Relaxed structures: P4/mmm TiAlN2(001) [rock salt (100)] on R3m InSe(0001)

5 cells of TiAlN2(001) on 3 of InSe(0001), with [110] along [1-210]; the film is strained by +1.1% and −2.7% in the plane and +1.0% along its normal. The learned potential PET-MAD placed the film on the substrate, for up to three pairs of terminations. DFT then relaxed up to 6 Å on each side of the interface, with the rest of the substrate held and the rest of the film rigid, and the same atoms of each slab alone.

The interface (15 Al, 18 In, 30 N, 18 Se and 15 Ti atoms), relaxed in r2SCAN+rVV10:
96
Lattice="4.022 0 0 -2.011 10.4495 0 0 0 50.4" pbc="T T F"
Se 0.005 0.006 7.324
Se 2.016 3.489 7.324
Se 0.005 6.972 7.324
In 0.005 2.328 8.597
In 2.016 5.812 8.597
In 0.005 9.295 8.597
In 0 2.322 11.392
In 2.011 5.805 11.392
In 0 9.288 11.392
Se 0 0 12.663
Se 2.011 3.483 12.663
Se 0 6.966 12.663
Se 0 2.322 15.767
Se 2.011 5.805 15.767
Se 0 9.288 15.767
In 2.011 1.161 17.037
In 0 4.644 17.037
In 2.011 8.127 17.037
In 2.011 1.161 19.825
In 0 4.644 19.825
In 2.011 8.127 19.825
Se 0 2.322 21.095
Se 2.011 5.805 21.095
Se 0 9.288 21.095
Se 2.011 1.161 24.199
Se 0 4.644 24.199
Se 2.011 8.127 24.199
In 2.018 3.493 25.414
In -1.997 10.402 25.455
In -0.078 6.964 25.597
In 1.498 6.662 28.04
In 2.338 3.379 28.171
In -1.521 10.198 28.295
Se 2.446 1.089 29.523
Se 0.323 4.405 29.563
Se -0.556 8.01 29.576
Ti 0.058 3.714 32.247
N 0.059 1.605 32.35
Ti 2.067 1.591 32.258
N 2.068 3.7 32.347
Ti 0.011 7.889 32.261
N 0.033 5.805 32.402
Ti 2.046 5.787 32.356
N 2.019 7.878 32.423
N 0.034 9.96 32.401
Ti 2.046 9.964 32.368
Al 0.046 1.626 34.376
N 2.056 1.611 34.403
N 0.045 3.689 34.402
Al 2.057 3.678 34.373
Al 0.037 5.786 34.402
N 2.047 5.776 34.417
N 0.03 7.875 34.429
Al 2.04 7.871 34.409
Al 0.037 9.964 34.408
N 2.048 9.975 34.421
N 0.041 1.605 36.527
Ti 2.052 1.609 36.51
Ti 0.043 3.687 36.51
N 2.053 3.692 36.526
N 0.038 5.78 36.529
Ti 2.049 5.779 36.512
Ti 0.036 7.874 36.518
N 2.047 7.872 36.529
N 0.039 9.965 36.529
Ti 2.05 9.966 36.511
Al 0.039 1.603 38.625
N 2.05 1.603 38.625
N 0.039 3.693 38.625
Al 2.05 3.693 38.625
Al 0.039 5.783 38.625
N 2.05 5.783 38.625
N 0.039 7.873 38.625
Al 2.05 7.873 38.625
Al 0.039 9.963 38.625
N 2.05 9.963 38.625
N 0.039 1.602 40.717
Ti 2.05 1.601 40.721
Ti 0.039 3.691 40.721
N 2.05 3.692 40.717
N 0.039 5.782 40.717
Ti 2.05 5.781 40.721
Ti 0.039 7.871 40.721
N 2.05 7.872 40.717
N 0.039 9.962 40.717
Ti 2.05 9.961 40.721
Al 0.039 1.605 42.809
Al 2.05 3.695 42.809
Al 0.039 5.785 42.809
Al 2.05 7.875 42.809
Al 0.039 9.964 42.809
N 2.046 1.602 42.896
N 0.036 3.692 42.896
N 2.046 5.782 42.896
N 0.035 7.872 42.896
N 2.047 9.962 42.896

The strained slab of P4/mmm TiAlN2(001) [rock salt (100)] alone (15 Al, 30 N and 15 Ti atoms), relaxed in r2SCAN+rVV10:
60
Lattice="4.022 0 0 -2.011 10.4495 0 0 0 24" pbc="T T F"
N 0.115 1.521 6.692
Ti 2.125 1.521 6.745
Ti 0.114 3.611 6.745
N 2.126 3.611 6.692
N 0.114 5.701 6.692
Ti 2.125 5.701 6.745
Ti 0.114 7.791 6.745
N 2.126 7.791 6.692
Ti -1.897 9.88 6.745
N 0.114 9.881 6.692
Al 0.115 1.521 8.794
N 2.126 1.521 8.781
N 0.114 3.611 8.781
Al 2.125 3.611 8.794
Al 0.115 5.701 8.794
N 2.126 5.701 8.781
N 0.114 7.791 8.781
Al 2.125 7.791 8.794
N -1.897 9.881 8.781
Al 0.114 9.88 8.794
N 0.115 1.521 10.886
Ti 2.126 1.521 10.893
Ti 0.114 3.611 10.893
N 2.126 3.611 10.886
N 0.114 5.701 10.886
Ti 2.126 5.701 10.893
Ti 0.114 7.791 10.893
N 2.126 7.791 10.886
Ti -1.897 9.881 10.893
N 0.114 9.881 10.886
Al 0.115 1.521 12.994
N 2.126 1.521 12.994
N 0.115 3.611 12.994
Al 2.126 3.611 12.994
Al 0.115 5.701 12.994
N 2.126 5.701 12.994
N 0.115 7.791 12.994
Al 2.126 7.791 12.994
N -1.896 9.88 12.994
Al 0.115 9.88 12.994
N 0.115 1.52 15.087
Ti 2.126 1.519 15.091
Ti 0.115 3.609 15.091
N 2.126 3.61 15.087
N 0.115 5.7 15.087
Ti 2.126 5.699 15.091
Ti 0.115 7.789 15.091
N 2.126 7.79 15.087
Ti -1.896 9.879 15.091
N 0.115 9.88 15.087
Al 0.114 1.523 17.178
Al 2.126 3.613 17.178
Al 0.115 5.703 17.178
Al 2.126 7.793 17.178
Al 0.114 9.882 17.178
N 2.122 1.52 17.265
N 0.111 3.61 17.265
N 2.122 5.7 17.265
N 0.111 7.79 17.265
N -1.9 9.88 17.265

The interface (15 Al, 18 In, 30 N, 18 Se and 15 Ti atoms), relaxed in r2SCAN+rVV10:
96
Lattice="4.022 0 0 -2.011 10.4495 0 0 0 50.4" pbc="T T F"
Se 0.005 0.006 7.381
Se 2.016 3.489 7.381
Se 0.005 6.972 7.381
In 0.005 2.328 8.654
In 2.016 5.812 8.654
In 0.005 9.295 8.654
In 0 2.322 11.45
In 2.011 5.805 11.45
In 0 9.288 11.45
Se 0 0 12.72
Se 2.011 3.483 12.72
Se 0 6.966 12.72
Se 0 2.322 15.824
Se 2.011 5.805 15.824
Se 0 9.288 15.824
In 2.011 1.161 17.094
In 0 4.644 17.094
In 2.011 8.127 17.094
In 2.011 1.161 19.882
In 0 4.644 19.882
In 2.011 8.127 19.882
Se 0 2.322 21.153
Se 2.011 5.805 21.153
Se 0 9.288 21.153
Se 2.011 1.161 24.257
Se 0 4.644 24.257
Se 2.011 8.127 24.257
In 0 0.012 25.498
In 2.009 3.482 25.523
In 0 6.966 25.501
In 2.071 3.501 28.302
In 0.014 6.941 28.284
In -1.953 10.36 28.264
Se 2.059 1.135 29.472
Se 0.048 4.691 29.646
Se 2.019 8.004 29.651
Al 2.007 7.464 32.433
Al -0.002 5.302 32.454
N 2.009 5.308 32.517
N -0.004 7.459 32.513
N 2.005 1.164 32.636
N -0.004 3.198 32.57
Al 2.007 3.22 32.647
Al -0.005 9.555 32.642
N 2.006 9.576 32.564
Al -0.006 1.163 32.66
Ti 2.007 5.362 34.645
Ti -0.004 7.413 34.641
N -0.005 1.161 34.749
Ti 2.006 1.162 34.732
Ti -0.005 3.265 34.706
N 2.006 3.259 34.715
N -0.004 5.342 34.68
N 2.007 7.431 34.682
N -0.005 9.514 34.71
Ti 2.006 9.505 34.702
Al -0.005 1.161 36.816
N 2.006 1.161 36.836
N -0.005 3.262 36.824
Al 2.006 3.271 36.808
N 2.006 5.347 36.808
Al -0.005 5.353 36.795
N -0.005 7.427 36.807
Al 2.006 7.421 36.794
Al -0.005 9.502 36.807
N 2.006 9.511 36.823
N -0.005 1.161 38.924
Ti 2.006 1.161 38.924
Ti -0.005 3.251 38.924
N 2.006 3.251 38.924
N -0.005 5.341 38.924
Ti 2.006 5.341 38.924
Ti -0.005 7.431 38.924
N 2.006 7.431 38.924
N -0.005 9.521 38.924
Ti 2.006 9.521 38.924
Al -0.005 1.162 41.015
N 2.005 1.162 41.014
N -0.006 3.252 41.014
Al 2.006 3.252 41.015
Al -0.005 5.342 41.015
N 2.005 5.342 41.014
N -0.006 7.432 41.014
Al 2.006 7.432 41.015
Al -0.005 9.522 41.015
N 2.005 9.522 41.014
Ti 2.005 1.16 43.033
Ti -0.006 3.25 43.033
Ti 2.005 5.34 43.033
Ti -0.006 7.43 43.033
Ti 2.005 9.52 43.033
N -0.005 1.161 43.088
N 2.006 3.251 43.088
N -0.005 5.341 43.088
N 2.006 7.431 43.088
N -0.005 9.521 43.088

The strained slab of P4/mmm TiAlN2(001) [rock salt (100)] alone (15 Al, 30 N and 15 Ti atoms), relaxed in r2SCAN+rVV10:
60
Lattice="4.022 0 0 -2.011 10.4495 0 0 0 24" pbc="T T F"
N 2.003 1.166 6.7
N -0.008 3.256 6.7
N 2.003 5.346 6.7
N -0.008 7.435 6.7
N 2.003 9.525 6.7
Al -0.008 1.166 6.807
Al 2.003 3.256 6.807
Al -0.008 5.346 6.807
Al 2.003 7.436 6.807
Al -0.008 9.525 6.807
N -0.008 1.166 8.873
Ti 2.003 1.166 8.876
Ti -0.008 3.256 8.876
N 2.003 3.256 8.873
N -0.008 5.346 8.873
Ti 2.003 5.346 8.876
Ti -0.008 7.436 8.876
N 2.003 7.436 8.873
N -0.008 9.525 8.873
Ti 2.003 9.525 8.876
Al -0.008 1.166 10.985
N 2.003 1.166 10.994
N -0.008 3.256 10.994
Al 2.003 3.256 10.985
Al -0.008 5.346 10.985
N 2.003 5.346 10.994
N -0.008 7.435 10.994
Al 2.003 7.436 10.985
Al -0.008 9.525 10.985
N 2.003 9.525 10.994
N -0.008 1.166 13.099
Ti 2.003 1.166 13.099
Ti -0.007 3.256 13.099
N 2.004 3.256 13.099
N -0.007 5.346 13.099
Ti 2.004 5.346 13.099
Ti -0.007 7.435 13.099
N 2.004 7.435 13.099
N -0.008 9.525 13.099
Ti 2.004 9.525 13.099
Al -0.007 1.167 15.19
N 2.003 1.166 15.189
N -0.008 3.256 15.189
Al 2.004 3.256 15.19
Al -0.007 5.346 15.19
N 2.003 5.346 15.189
N -0.008 7.436 15.189
Al 2.004 7.436 15.19
Al -0.007 9.526 15.19
N 2.003 9.526 15.189
Ti 2.002 1.165 17.208
Ti -0.009 3.255 17.208
Ti 2.002 5.344 17.208
Ti -0.009 7.434 17.208
Ti 2.002 9.524 17.208
N -0.008 1.166 17.263
N 2.003 3.256 17.263
N -0.008 5.345 17.263
N 2.003 7.435 17.263
N -0.008 9.525 17.263
